Relaxed structures from a DFT study of In on C's site in SiC (P63mc)

They can include metastable forms and reference structures, such as a clean host or a free molecule. Learned potentials proposed many of the starting structures, and made any amorphous part.

A periodic cell (C47InSi48, charge +1, net moment 2 μB), relaxed in HSE06:
96
Lattice="0 0 10.0772 9.2335 5.3309 0 0 10.6619 0" pbc="T T T"
Si 0.001 5.325 0.001
Si 3.095 5.341 0.005
Si 6.162 5.334 0.002
Si 1.542 7.977 0.007
Si 4.601 8.005 0.007
Si 3.074 10.665 0.001
Si 6.141 10.673 0.006
Si 4.635 13.336 0.005
Si 7.695 13.308 0.007
C 1.607 2.704 1.774
C 7.634 8.032 1.777
C 0.002 10.591 1.778
C 0.001 5.321 1.895
C 3.09 5.338 1.889
C 6.165 5.336 1.897
C 1.54 7.983 1.89
C 4.607 8.003 1.89
C 3.07 10.666 1.895
C 6.146 10.668 1.89
C 4.63 13.333 1.889
C 7.696 13.315 1.89
Si 0.006 1.78 2.056
Si 3.084 1.79 2.495
Si 1.554 4.44 2.495
Si 4.624 4.446 2.516
Si 0 7.098 2.517
Si 3.078 7.108 2.515
Si 6.152 7.121 2.498
Si 1.53 9.762 2.498
Si 4.609 9.777 2.517
Si 7.681 9.77 2.498
Si 6.157 12.438 2.515
Si 7.704 15.094 2.498
In 9.228 7.105 4.347
C 4.627 4.448 4.412
C 1.574 4.495 4.406
C -0.001 7.095 4.413
C 3.078 7.11 4.404
C 6.091 7.113 4.409
C 1.57 9.713 4.408
C 4.606 9.778 4.412
C 7.658 9.828 4.408
C 3.142 12.441 4.406
C 6.158 12.436 4.404
C 7.668 15.046 4.41
Si 0 5.329 5.043
Si 6.158 5.331 5.043
Si 3.117 5.368 5.038
Si 1.551 7.943 5.04
Si 4.565 8.011 5.038
Si 3.078 10.661 5.043
Si 6.116 10.698 5.04
Si 4.669 13.341 5.038
Si 7.682 13.275 5.038
Si 1.885 2.864 5.217
Si 7.354 8.194 5.224
Si 0.002 10.268 5.224
C 0.001 5.329 6.922
C 3.091 5.339 6.922
C 6.157 5.33 6.923
C 1.541 7.979 6.925
C 4.603 8.003 6.924
C 3.077 10.662 6.922
C 6.142 10.67 6.924
C 4.632 13.333 6.922
C 7.694 13.311 6.924
C 1.588 2.692 7.02
C 7.643 8.025 7.03
C 0 10.601 7.03
Si 0 3.572 7.569
Si 3.138 3.587 7.6
Si 1.548 6.208 7.564
Si 4.623 6.231 7.564
Si 7.679 6.209 7.571
Si 0.002 8.817 7.605
Si 3.067 8.883 7.564
Si 6.099 8.918 7.604
Si 1.556 11.539 7.569
Si 7.688 11.54 7.564
Si 4.613 11.561 7.564
Si 6.17 14.214 7.564
C 0.003 3.558 9.442
C 3.132 3.584 9.449
C 7.693 6.217 9.444
C 1.545 11.549 9.442
C 1.547 6.206 9.455
C 4.628 6.232 9.456
C 0.003 8.824 9.453
C 3.065 8.887 9.456
C 6.105 8.916 9.453
C 7.691 11.537 9.456
C 4.61 11.563 9.455
C 6.173 14.218 9.456
Si 1.584 2.69 10.003
Si 7.653 8.021 10.005
Si 0.001 10.613 10.005

A periodic cell (C47InSi48, charge -1), relaxed in HSE06:
96
Lattice="0 0 10.0772 9.2335 5.3309 0 0 10.6619 0" pbc="T T T"
Si 4.634 2.678 0.008
Si 0.001 5.318 0.002
Si 3.098 5.338 0.008
Si 6.168 5.337 0.002
Si 1.538 7.975 0.008
Si 4.601 8.009 0.007
Si 3.067 10.668 0.002
Si 6.137 10.671 0.007
Si 7.698 13.306 0.007
C 1.598 2.698 1.787
C 7.634 8.03 1.783
C 0 10.591 1.784
C 4.63 2.673 1.888
C 0 5.316 1.893
C 3.092 5.337 1.888
C 6.168 5.337 1.894
C 1.54 7.979 1.888
C 4.603 8.004 1.887
C 3.066 10.668 1.893
C 6.141 10.67 1.887
C 7.695 13.31 1.888
Si 9.23 7.106 2.139
Si 3.082 1.791 2.513
Si 1.554 4.437 2.513
Si 4.627 4.447 2.522
Si -0.001 7.094 2.522
Si 3.078 7.106 2.526
Si 6.149 7.123 2.513
Si 1.528 9.758 2.513
Si 4.604 9.779 2.522
Si 7.676 9.77 2.513
Si 6.155 12.439 2.526
Si 7.705 15.09 2.513
In 0.002 1.778 4.411
C 1.604 4.537 4.407
C 4.634 4.451 4.413
C 0.001 7.087 4.413
C 3.08 7.106 4.41
C 6.042 7.12 4.407
C 1.593 9.661 4.408
C 4.6 9.783 4.413
C 7.624 9.873 4.407
C 3.195 12.446 4.407
C 6.157 12.441 4.41
C 7.649 15 4.407
Si 6.173 5.34 5.027
Si 3.122 5.371 5.036
Si 1.555 7.933 5.036
Si 4.562 8.014 5.036
Si 9.232 10.645 5.028
Si 3.064 10.668 5.028
Si 6.11 10.705 5.036
Si 4.676 13.344 5.036
Si 7.684 13.271 5.035
Si 1.848 2.841 5.168
Si 7.393 8.177 5.166
Si 0.008 10.308 5.165
C 0.001 5.321 6.918
C 3.099 5.343 6.927
C 6.164 5.335 6.918
C 1.541 7.97 6.928
C 4.597 8.008 6.928
C 3.071 10.666 6.918
C 6.135 10.675 6.928
C 4.639 13.339 6.927
C 7.695 13.303 6.928
C 1.605 2.702 7.027
C 7.631 8.034 7.026
C 0.002 10.587 7.026
Si 0.002 3.554 7.552
Si 3.131 3.583 7.593
Si 1.549 6.202 7.559
Si 4.629 6.234 7.559
Si 7.696 6.219 7.551
Si 0.003 8.826 7.593
Si 3.061 8.886 7.559
Si 6.107 8.915 7.593
Si 7.688 11.534 7.559
Si 1.541 11.55 7.553
Si 4.607 11.566 7.559
Si 6.176 14.217 7.559
C 0.002 3.557 9.438
C 7.694 6.218 9.437
C 1.543 11.549 9.438
C 3.133 3.585 9.455
C 1.548 6.202 9.455
C 4.63 6.234 9.455
C 0.003 8.823 9.454
C 3.062 8.888 9.455
C 6.104 8.917 9.454
C 7.69 11.534 9.455
C 4.607 11.565 9.455
C 6.176 14.219 9.456
Si 1.577 2.687 10.018
Si 7.658 8.018 10.016
Si 0.001 10.618 10.016

A periodic cell (C47InSi48, charge +1), relaxed in HSE06:
96
Lattice="0 0 10.0772 9.2335 5.3309 0 0 10.6619 0" pbc="T T T"
Si 0.004 5.324 0.013
Si 3.099 5.345 0.018
Si 6.16 5.332 0.014
Si 1.543 7.981 0.016
Si 4.604 8.005 0.016
Si 3.074 10.668 0.01
Si 6.147 10.671 0.018
Si 4.64 13.337 0.019
Si 7.697 13.308 0.013
C 1.609 2.704 1.784
C 7.642 8.018 1.795
C 9.227 15.915 1.78
C 0.002 5.32 1.907
C 3.092 5.344 1.899
C 6.161 5.333 1.906
C 1.538 7.989 1.904
C 4.609 8.003 1.898
C 3.07 10.668 1.906
C 6.153 10.657 1.904
C 4.637 13.33 1.901
C 7.696 13.309 1.895
Si 0.015 1.765 2.077
Si 3.088 1.794 2.512
Si 1.56 4.447 2.512
Si 4.62 4.444 2.528
Si 3.078 7.116 2.525
Si 6.15 7.115 2.506
Si 1.519 9.774 2.5
Si 4.608 9.776 2.527
Si 7.691 9.751 2.503
Si 6.16 12.428 2.525
Si 9.232 12.429 2.527
Si 7.694 15.085 2.503
In 0.07 1.799 4.348
C 4.612 4.444 4.422
C 1.608 4.558 4.414
C 6.065 7.094 4.417
C 3.067 7.156 4.414
C 7.71 9.724 4.422
C 1.498 9.808 4.418
C 4.596 9.779 4.424
C 6.166 12.392 4.414
C 9.225 12.426 4.423
C 3.167 12.454 4.417
C 7.61 14.997 4.41
Si 3.114 5.4 5.047
Si 4.671 13.328 5.047
Si 0.022 5.322 5.053
Si 6.13 5.312 5.054
Si 1.522 7.982 5.05
Si 4.55 8.023 5.054
Si 3.066 10.69 5.053
Si 6.123 10.657 5.053
Si 7.668 13.247 5.051
Si 1.87 2.899 5.211
Si 9.11 15.609 5.23
Si 7.314 8.116 5.263
C 0.005 5.329 6.933
C 6.153 5.329 6.934
C 3.095 5.351 6.933
C 1.539 7.992 6.931
C 4.606 8.008 6.938
C 3.077 10.668 6.932
C 6.151 10.661 6.934
C 4.64 13.332 6.933
C 7.696 13.309 6.935
C 1.611 2.712 7.047
C 7.654 8.012 7.043
C 9.223 15.948 7.027
Si 0.02 3.571 7.581
Si 3.144 3.592 7.611
Si 1.551 6.215 7.573
Si 4.621 6.233 7.577
Si 7.671 6.202 7.593
Si 0.001 8.823 7.609
Si 3.067 8.89 7.574
Si 6.102 8.917 7.621
Si 7.694 11.538 7.575
Si 1.559 11.558 7.572
Si 4.617 11.563 7.573
Si 6.169 14.21 7.576
C 1.544 11.551 9.45
C 0.006 3.558 9.455
C 3.145 3.591 9.464
C 1.549 6.21 9.466
C 4.631 6.235 9.466
C 7.691 6.215 9.459
C 0.005 8.828 9.456
C 3.068 8.889 9.466
C 6.115 8.912 9.466
C 7.694 11.536 9.465
C 4.615 11.561 9.467
C 6.177 14.218 9.466
Si 1.593 2.696 10.014
Si 7.662 8.016 10.02
Si 0.001 10.613 10.012

A periodic cell (C47InSi48, charge +3), relaxed in HSE06:
96
Lattice="0 0 10.0772 9.2335 5.3309 0 0 10.6619 0" pbc="T T T"
Si 0.001 5.33 0.009
Si 3.092 5.344 0.01
Si 6.157 5.332 0.013
Si 1.544 7.979 0.02
Si 4.6 8.003 0.018
Si 3.077 10.664 0.009
Si 6.143 10.675 0.019
Si 4.635 13.333 0.01
Si 7.692 13.309 0.02
C 1.621 2.713 1.769
C 7.645 8.031 1.79
C 0.004 10.604 1.793
C 4.631 2.673 1.898
C 0.003 5.324 1.906
C 3.091 5.34 1.898
C 6.166 5.337 1.909
C 1.541 7.99 1.906
C 4.613 8.004 1.904
C 3.072 10.668 1.906
C 6.151 10.667 1.905
C 7.699 13.321 1.905
Si 0.032 1.799 2.021
Si 3.086 1.791 2.482
Si 1.556 4.443 2.483
Si 4.625 4.447 2.517
Si 0.002 7.101 2.521
Si 3.08 7.113 2.511
Si 6.157 7.12 2.492
Si 1.53 9.771 2.494
Si 4.611 9.779 2.52
Si 7.687 9.768 2.494
Si 6.16 12.438 2.511
Si 7.705 15.1 2.493
In 9.186 7.068 4.296
C 4.626 4.448 4.418
C 1.542 4.452 4.406
C 3.075 7.118 4.407
C 6.144 7.106 4.417
C 1.538 9.777 4.417
C 4.604 9.778 4.421
C 7.696 9.771 4.417
C 3.085 12.436 4.406
C 6.159 12.429 4.407
C 9.23 12.426 4.421
C 7.686 15.093 4.418
Si 6.15 5.327 5.069
Si 3.119 5.369 5.051
Si 1.54 7.947 5.059
Si 4.564 8.016 5.055
Si 3.079 10.66 5.067
Si 6.112 10.689 5.058
Si 9.232 10.664 5.067
Si 4.669 13.344 5.052
Si 7.685 13.272 5.055
Si 1.946 2.901 5.253
Si 7.293 8.219 5.298
Si 9.225 15.529 5.305
C 3.084 5.338 6.926
C 6.153 5.329 6.938
C 1.538 7.985 6.936
C 4.605 8 6.934
C 3.078 10.66 6.936
C 6.146 10.666 6.934
C 9.232 10.662 6.936
C 4.627 13.328 6.926
C 7.692 13.314 6.934
C 1.555 2.674 6.995
C 7.651 8.017 7.05
C 9.229 15.941 7.056
Si 3.146 3.593 7.606
Si 1.544 6.211 7.58
Si 4.621 6.229 7.581
Si 7.667 6.202 7.602
Si 3.067 8.883 7.582
Si 6.088 8.922 7.631
Si 9.229 8.915 7.59
Si 1.562 11.53 7.59
Si 7.688 11.541 7.582
Si 4.612 11.557 7.58
Si 9.232 14.135 7.636
Si 6.166 14.214 7.581
C 3.126 3.582 9.446
C 0.004 3.559 9.452
C 1.546 6.21 9.466
C 4.625 6.231 9.467
C 7.691 6.217 9.462
C 0.002 8.828 9.473
C 3.067 8.887 9.468
C 6.108 8.914 9.47
C 7.691 11.539 9.468
C 1.546 11.551 9.453
C 4.612 11.561 9.466
C 6.17 14.217 9.467
Si 1.588 2.694 9.998
Si 7.654 8.021 10.01
Si 0.001 10.615 10.012

A periodic cell (C47InSi48, charge +2, net moment 1 μB), relaxed in HSE06:
96
Lattice="0 0 10.0772 9.2335 5.3309 0 0 10.6619 0" pbc="T T T"
Si 0.003 5.328 0.01
Si 3.096 5.345 0.012
Si 6.158 5.332 0.014
Si 1.544 7.981 0.02
Si 4.601 8.004 0.017
Si 3.076 10.665 0.009
Si 6.145 10.673 0.019
Si 4.638 13.335 0.012
Si 7.694 13.309 0.018
C 1.623 2.714 1.77
C 7.645 8.025 1.795
C -0.001 10.602 1.795
C 0.003 5.322 1.906
C 3.094 5.345 1.897
C 6.164 5.335 1.908
C 1.54 7.992 1.906
C 4.612 8.005 1.901
C 3.071 10.668 1.906
C 6.152 10.663 1.905
C 4.636 13.334 1.897
C 7.699 13.317 1.901
Si 0.032 1.795 2.036
Si 3.093 1.793 2.494
Si 1.561 4.45 2.495
Si 4.623 4.446 2.523
Si 0 7.1 2.525
Si 3.079 7.117 2.518
Si 6.152 7.117 2.501
Si 1.525 9.775 2.5
Si 4.61 9.778 2.524
Si 7.69 9.761 2.5
Si 6.162 12.434 2.518
Si 7.699 15.094 2.502
In 0.019 1.777 4.339
C 4.617 4.444 4.42
C 1.579 4.508 4.409
C 3.066 7.137 4.411
C 6.09 7.097 4.418
C 7.704 9.742 4.42
C 1.515 9.795 4.42
C 4.599 9.776 4.423
C 3.14 12.443 4.409
C 6.165 12.408 4.411
C 9.226 12.424 4.423
C 7.644 15.039 4.418
Si 3.113 5.384 5.048
Si 4.673 13.332 5.048
Si 0.011 5.326 5.06
Si 6.136 5.317 5.061
Si 1.527 7.964 5.056
Si 4.553 8.016 5.054
Si 3.074 10.674 5.06
Si 6.118 10.669 5.057
Si 7.675 13.259 5.054
Si 1.915 2.894 5.22
Si 7.298 8.156 5.278
Si 9.163 15.572 5.274
C 0.001 5.33 6.934
C 3.089 5.345 6.928
C 6.152 5.328 6.936
C 1.537 7.988 6.935
C 4.604 8.003 6.936
C 3.077 10.663 6.934
C 6.147 10.663 6.935
C 4.633 13.329 6.928
C 7.693 13.311 6.936
C 1.581 2.691 7.014
C 7.65 8.013 7.047
C 9.224 15.941 7.048
Si 0.005 3.577 7.582
Si 3.142 3.591 7.602
Si 1.548 6.213 7.576
Si 4.62 6.23 7.578
Si 7.668 6.201 7.599
Si 3.066 8.886 7.578
Si 6.094 8.919 7.626
Si 1.56 11.542 7.58
Si 7.69 11.539 7.579
Si 4.614 11.56 7.576
Si 9.232 14.143 7.626
Si 6.167 14.211 7.578
C 3.136 3.587 9.45
C 0.005 3.558 9.452
C 1.547 6.21 9.466
C 4.629 6.234 9.466
C 7.69 6.216 9.462
C 0.003 8.83 9.47
C 3.067 8.888 9.467
C 6.112 8.913 9.47
C 7.692 11.538 9.467
C 1.545 11.552 9.451
C 4.614 11.561 9.466
C 6.174 14.218 9.466
Si 1.593 2.696 10.001
Si 7.658 8.018 10.015
Si 0 10.617 10.014

A periodic cell (C47InSi48, charge +5), relaxed in DD-RSH-CAM:
96
Lattice="0 0 10.0772 9.2335 5.3309 0 0 10.6619 0" pbc="T T T"
Si -0.001 5.342 0.006
Si 6.144 5.324 0.007
Si 3.086 5.352 0.013
Si 1.552 7.977 0.011
Si 4.595 7.994 0.011
Si 3.088 10.655 0.006
Si 6.145 10.68 0.01
Si 4.639 13.324 0.012
Si 7.681 13.308 0.013
Si 9.226 7.112 1.729
C 1.56 2.679 1.861
C 4.62 2.668 1.896
C 3.082 5.333 1.896
C 6.154 5.329 1.902
C 1.536 7.992 1.894
C 4.612 7.999 1.894
C 7.665 8.01 1.856
C 3.078 10.661 1.901
C 6.15 10.661 1.893
C 9.232 10.662 1.901
C 7.695 13.321 1.896
C 9.231 15.967 1.864
Si 4.612 4.44 2.518
Si 1.543 4.469 2.495
Si 3.076 7.109 2.506
Si 6.127 7.099 2.495
Si 1.557 9.754 2.492
Si 4.618 9.77 2.518
Si 7.686 9.798 2.493
Si 3.102 12.43 2.493
Si 6.154 12.435 2.506
Si 9.231 12.44 2.519
Si 7.672 15.083 2.496
In 0.032 1.745 4.158
C 4.623 4.446 4.418
C 1.542 4.462 4.407
C 3.077 7.115 4.4
C 6.138 7.101 4.408
C 1.553 9.766 4.406
C 4.609 9.775 4.418
C 7.694 9.791 4.405
C 3.088 12.43 4.406
C 6.155 12.429 4.399
C 9.231 12.43 4.419
C 7.679 15.088 4.41
Si 6.143 5.323 5.072
Si 3.126 5.374 5.054
Si 1.548 7.93 5.057
Si 4.556 8.017 5.053
Si 3.091 10.653 5.071
Si 6.105 10.699 5.055
Si 9.232 10.675 5.07
Si 4.675 13.347 5.055
Si 7.678 13.256 5.053
Si 7.283 8.235 5.237
Si 1.979 2.924 5.257
Si 9.231 15.477 5.258
C 0 5.337 6.936
C 3.083 5.336 6.93
C 6.149 5.326 6.937
C 1.54 7.988 6.931
C 4.609 7.997 6.928
C 3.084 10.657 6.936
C 6.15 10.665 6.929
C 4.624 13.328 6.93
C 7.692 13.318 6.929
C 1.55 2.671 6.987
C 7.686 8.001 6.981
C 0.001 10.647 6.988
Si 0 3.589 7.567
Si 3.146 3.592 7.611
Si 1.545 6.213 7.578
Si 4.618 6.227 7.578
Si 7.663 6.201 7.567
Si 0 8.808 7.611
Si 3.072 8.881 7.577
Si 6.094 8.919 7.602
Si 1.572 11.53 7.568
Si 7.689 11.544 7.578
Si 4.617 11.556 7.578
Si 6.163 14.212 7.578
C 0 3.555 9.452
C 3.117 3.577 9.471
C 1.542 6.211 9.462
C 4.622 6.226 9.462
C 7.693 6.218 9.45
C -0.001 8.84 9.47
C 3.069 8.886 9.461
C 6.115 8.907 9.463
C 1.541 11.549 9.452
C 7.692 11.541 9.462
C 4.612 11.557 9.461
C 6.165 14.216 9.462
Si 1.585 2.692 9.973
Si 7.644 8.023 9.971
Si 9.232 15.939 9.973

A periodic cell (C47InSi48, charge +4, net moment 1 μB), relaxed in DD-RSH-CAM:
96
Lattice="0 0 10.0772 9.2335 5.3309 0 0 10.6619 0" pbc="T T T"
Si 0 5.334 0
Si 3.089 5.346 0.005
Si 6.152 5.328 0.002
Si 1.547 7.978 0.007
Si 4.599 7.998 0.007
Si 3.082 10.659 0
Si 6.145 10.676 0.006
Si 4.636 13.328 0.005
Si 7.687 13.309 0.008
C 1.595 2.698 1.803
C 7.649 8.023 1.812
C 0 10.61 1.815
Si 0.009 1.785 1.931
C 4.625 2.67 1.891
C 0.001 5.325 1.897
C 3.087 5.336 1.891
C 6.161 5.333 1.899
C 1.538 7.988 1.892
C 4.612 8.002 1.892
C 3.073 10.664 1.897
C 6.149 10.664 1.891
C 7.696 13.319 1.893
Si 4.62 4.444 2.51
Si 1.55 4.454 2.482
Si -0.001 7.103 2.512
Si 3.078 7.11 2.5
Si 6.141 7.111 2.487
Si 1.542 9.759 2.485
Si 4.612 9.775 2.511
Si 7.684 9.783 2.485
Si 3.093 12.442 2.481
Si 6.156 12.436 2.5
Si 7.69 15.089 2.487
In 9.221 7.075 4.313
C 4.625 4.447 4.411
C 1.542 4.457 4.4
C 3.076 7.114 4.395
C 6.139 7.103 4.406
C 1.55 9.766 4.403
C 4.606 9.777 4.413
C 7.693 9.787 4.403
C 3.088 12.432 4.399
C 6.156 12.43 4.395
C 9.231 12.427 4.413
C 7.682 15.089 4.407
Si 3.124 5.371 5.047
Si 4.555 8.017 5.048
Si 4.673 13.346 5.047
Si 7.68 13.26 5.048
Si -0.001 5.338 5.063
Si 6.147 5.325 5.066
Si 1.547 7.933 5.051
Si 3.085 10.656 5.063
Si 6.105 10.698 5.05
Si 1.98 2.922 5.257
Si 7.261 8.246 5.264
Si 9.232 15.471 5.275
C -0.001 5.334 6.929
C 3.084 5.337 6.922
C 6.15 5.326 6.931
C 1.539 7.986 6.926
C 4.607 7.998 6.924
C 3.081 10.658 6.929
C 6.147 10.665 6.925
C 4.625 13.328 6.922
C 7.692 13.316 6.925
C 1.554 2.673 6.989
C 7.67 8.007 7.005
C 9.232 15.961 7.01
Si 3.147 3.592 7.608
Si 1.544 6.211 7.574
Si 4.62 6.227 7.574
Si 7.663 6.2 7.579
Si 0 8.805 7.619
Si 3.07 8.882 7.574
Si 6.09 8.921 7.614
Si 9.231 8.919 7.575
Si 1.569 11.529 7.576
Si 7.689 11.542 7.574
Si 4.614 11.556 7.573
Si 6.165 14.212 7.574
C 0.002 3.557 9.446
C 7.692 6.217 9.449
C 1.544 11.549 9.446
C 3.118 3.576 9.455
C 1.545 6.21 9.458
C 4.624 6.228 9.458
C 0.001 8.838 9.465
C 3.069 8.885 9.458
C 6.117 8.907 9.461
C 7.691 11.54 9.458
C 4.612 11.558 9.457
C 6.167 14.216 9.459
Si 1.58 2.689 9.991
Si 7.655 8.018 9.995
Si 0 10.617 9.996

A periodic cell (C47InSi48, charge +3, net moment 2 μB), relaxed in DD-RSH-CAM:
96
Lattice="0 0 10.0772 9.2335 5.3309 0 0 10.6619 0" pbc="T T T"
Si 3.094 5.346 0.006
Si 6.155 5.329 0
Si 1.547 7.98 0.006
Si 4.602 8 0.003
Si 6.147 10.674 0.004
Si 4.638 13.331 0.006
Si 7.691 13.309 0.005
C 1.589 2.695 1.814
C 7.645 8.021 1.808
C 9.229 15.939 1.812
C 0.001 5.325 1.895
C 3.089 5.34 1.889
C 6.16 5.332 1.896
C 1.538 7.99 1.891
C 4.611 8.003 1.886
C 3.073 10.665 1.895
C 6.15 10.661 1.889
C 4.629 13.331 1.89
C 7.696 13.316 1.888
Si 9.232 7.11 1.981
Si 4.619 4.444 2.514
Si 1.554 4.46 2.495
Si 3.078 7.113 2.505
Si 6.138 7.109 2.489
Si 1.538 9.764 2.488
Si 4.612 9.775 2.512
Si 7.687 9.777 2.485
Si 3.097 12.444 2.494
Si 6.158 12.433 2.505
Si 9.232 12.434 2.513
Si 7.685 15.084 2.493
In 0.043 1.774 4.352
C 4.62 4.445 4.411
C 1.58 4.517 4.403
C 3.075 7.132 4.398
C 6.099 7.097 4.402
C 1.535 9.777 4.404
C 4.604 9.776 4.411
C 7.701 9.767 4.402
C 3.142 12.44 4.403
C 6.163 12.414 4.397
C 9.229 12.427 4.412
C 7.644 15.036 4.404
Si 3.12 5.385 5.043
Si 1.539 7.95 5.047
Si 4.549 8.019 5.045
Si 6.109 10.686 5.047
Si 4.675 13.337 5.043
Si 7.674 13.253 5.044
Si 0.013 5.335 5.055
Si 6.139 5.316 5.056
Si 3.081 10.671 5.055
Si 1.939 2.912 5.221
Si 7.265 8.203 5.238
Si 9.182 15.523 5.238
C 0.004 5.332 6.926
C 3.091 5.343 6.924
C 6.153 5.327 6.927
C 1.541 7.989 6.925
C 4.609 8.002 6.924
C 3.081 10.663 6.926
C 6.151 10.664 6.924
C 4.633 13.33 6.924
C 7.695 13.313 6.925
C 1.583 2.691 7.008
C 7.676 8.004 6.992
C 9.23 15.959 7.004
Si 0.013 3.582 7.569
Si 3.143 3.59 7.605
Si 1.55 6.213 7.569
Si 4.622 6.229 7.57
Si 7.669 6.199 7.575
Si 0.002 8.815 7.608
Si 3.07 8.887 7.569
Si 6.099 8.918 7.604
Si 1.566 11.543 7.568
Si 7.694 11.541 7.569
Si 4.616 11.56 7.568
Si 6.168 14.211 7.57
C 0.004 3.557 9.445
C 7.693 6.217 9.446
C 1.543 11.551 9.445
C 3.126 3.58 9.461
C 1.547 6.211 9.457
C 4.627 6.23 9.456
C 0.003 8.839 9.459
C 3.07 8.887 9.456
C 6.122 8.907 9.454
C 7.694 11.54 9.456
C 4.615 11.559 9.456
C 6.171 14.217 9.457
Si 1.583 2.69 10.001
Si 7.66 8.017 9.998
Si 0.001 10.618 10
Si 0.003 5.333 10.076
Si 3.081 10.662 10.076

A periodic cell (C47InSi48, charge +2, net moment 3 μB), relaxed in DD-RSH-CAM:
96
Lattice="0 0 10.0772 9.2335 5.3309 0 0 10.6619 0" pbc="T T T"
Si 0.001 5.331 0.01
Si 3.091 5.344 0.016
Si 6.157 5.331 0.011
Si 1.544 7.979 0.015
Si 4.6 8.002 0.015
Si 3.078 10.662 0.01
Si 6.143 10.675 0.015
Si 4.635 13.332 0.016
Si 7.691 13.31 0.015
C 1.586 2.692 1.827
C 7.646 8.024 1.825
C -0.001 10.606 1.825
C 4.626 2.671 1.898
C 0 5.325 1.905
C 3.087 5.336 1.898
C 6.16 5.333 1.906
C 1.539 7.985 1.897
C 4.607 8.002 1.898
C 3.072 10.665 1.905
C 6.146 10.667 1.897
C 7.695 13.316 1.898
Si 9.231 7.107 2.033
Si 4.619 4.444 2.527
Si 1.55 4.455 2.51
Si 3.077 7.108 2.523
Si 6.136 7.112 2.511
Si 1.543 9.755 2.51
Si 4.611 9.775 2.527
Si 7.68 9.786 2.51
Si 3.094 12.442 2.51
Si 6.155 12.438 2.523
Si 9.232 12.434 2.527
Si 7.688 15.086 2.511
In -0.001 1.778 4.403
C 4.625 4.447 4.423
C 1.576 4.508 4.415
C -0.001 7.098 4.423
C 3.078 7.11 4.412
C 6.08 7.109 4.417
C 1.58 9.704 4.415
C 4.608 9.778 4.423
C 7.655 9.843 4.415
C 3.154 12.437 4.415
C 6.157 12.437 4.412
C 7.658 15.038 4.417
Si 0 5.337 5.058
Si 6.152 5.329 5.059
Si 3.122 5.375 5.052
Si 1.555 7.934 5.052
Si 4.556 8.013 5.051
Si 3.083 10.658 5.058
Si 6.11 10.707 5.052
Si 4.677 13.343 5.052
Si 7.679 13.266 5.051
Si 1.923 2.887 5.213
Si 7.315 8.218 5.21
Si 0.003 10.221 5.21
C 0.001 5.331 6.935
C 3.09 5.339 6.936
C 6.155 5.33 6.935
C 1.54 7.982 6.936
C 4.604 8.002 6.936
C 3.079 10.662 6.935
C 6.144 10.67 6.936
C 4.63 13.333 6.936
C 7.694 13.313 6.936
C 1.578 2.688 7.012
C 7.657 8.018 7.011
C 0.001 10.617 7.011
Si 0.001 3.577 7.574
Si 3.135 3.586 7.611
Si 1.547 6.211 7.576
Si 4.622 6.23 7.576
Si 7.676 6.208 7.574
Si 0.001 8.822 7.61
Si 3.068 8.883 7.576
Si 6.103 8.917 7.61
Si 1.56 11.539 7.575
Si 7.689 11.542 7.576
Si 4.614 11.56 7.576
Si 6.168 14.214 7.576
C 0.002 3.556 9.455
C 3.12 3.578 9.47
C 1.545 6.208 9.466
C 4.626 6.23 9.466
C 7.694 6.219 9.455
C 0.001 8.838 9.468
C 3.067 8.887 9.466
C 6.116 8.909 9.468
C 1.542 11.55 9.456
C 7.691 11.54 9.466
C 4.611 11.561 9.466
C 6.169 14.218 9.466
Si 1.577 2.687 10.017
Si 7.657 8.018 10.015
Si 0 10.618 10.016

A periodic cell (C47InSi48, charge +1, net moment 2 μB), relaxed in DD-RSH-CAM:
96
Lattice="0 0 10.0772 9.2335 5.3309 0 0 10.6619 0" pbc="T T T"
Si 0.001 5.325 0.001
Si 3.095 5.341 0.005
Si 6.162 5.333 0.002
Si 1.541 7.976 0.007
Si 4.601 8.005 0.007
Si 3.074 10.665 0
Si 6.14 10.673 0.006
Si 4.635 13.336 0.005
Si 7.695 13.308 0.007
C 1.608 2.704 1.774
C 7.633 8.033 1.777
C 0.002 10.589 1.778
C 0.001 5.321 1.895
C 3.09 5.338 1.889
C 6.165 5.336 1.897
C 1.54 7.983 1.89
C 4.607 8.003 1.89
C 3.07 10.666 1.895
C 6.146 10.668 1.89
C 4.63 13.333 1.889
C 7.696 13.315 1.89
Si 0.006 1.78 2.049
Si 3.084 1.79 2.495
Si 1.554 4.44 2.495
Si 4.624 4.446 2.516
Si 0 7.098 2.517
Si 3.078 7.108 2.515
Si 6.151 7.12 2.498
Si 1.53 9.762 2.497
Si 4.609 9.777 2.517
Si 7.68 9.771 2.497
Si 6.157 12.438 2.515
Si 7.704 15.093 2.498
C 4.627 4.447 4.412
C 1.574 4.496 4.405
C -0.001 7.095 4.413
C 3.078 7.11 4.404
C 6.09 7.112 4.409
In 9.228 7.105 4.351
C 1.571 9.712 4.408
C 4.606 9.778 4.412
C 7.658 9.83 4.407
C 3.144 12.44 4.405
C 6.158 12.436 4.404
C 7.666 15.045 4.409
Si 0 5.329 5.043
Si 6.157 5.331 5.043
Si 3.117 5.369 5.038
Si 1.551 7.942 5.04
Si 4.565 8.011 5.038
Si 3.078 10.661 5.043
Si 6.115 10.699 5.039
Si 4.67 13.341 5.038
Si 7.682 13.274 5.038
Si 1.891 2.867 5.218
Si 7.348 8.197 5.225
Si 0.003 10.261 5.225
C 0.001 5.329 6.923
C 3.091 5.339 6.922
C 6.157 5.33 6.923
C 1.541 7.979 6.925
C 4.603 8.002 6.924
C 3.077 10.662 6.923
C 6.142 10.67 6.924
C 4.632 13.333 6.922
C 7.694 13.311 6.924
C 1.587 2.692 7.021
C 7.643 8.025 7.031
C 0 10.601 7.031
Si 0 3.572 7.569
Si 3.138 3.587 7.6
Si 1.548 6.208 7.564
Si 4.623 6.231 7.564
Si 7.679 6.209 7.571
Si 0.002 8.817 7.605
Si 3.067 8.883 7.564
Si 6.099 8.918 7.605
Si 1.556 11.539 7.569
Si 7.688 11.54 7.564
Si 4.613 11.561 7.564
Si 6.17 14.213 7.564
C 0.003 3.558 9.443
C 3.132 3.584 9.449
C 7.693 6.217 9.444
C 1.545 11.549 9.443
C 1.548 6.205 9.456
C 4.628 6.232 9.456
C 0.003 8.824 9.453
C 3.065 8.887 9.456
C 6.105 8.916 9.453
C 7.691 11.537 9.456
C 4.61 11.563 9.456
C 6.173 14.218 9.456
Si 1.584 2.691 10.003
Si 7.653 8.021 10.005
Si 0.001 10.612 10.005
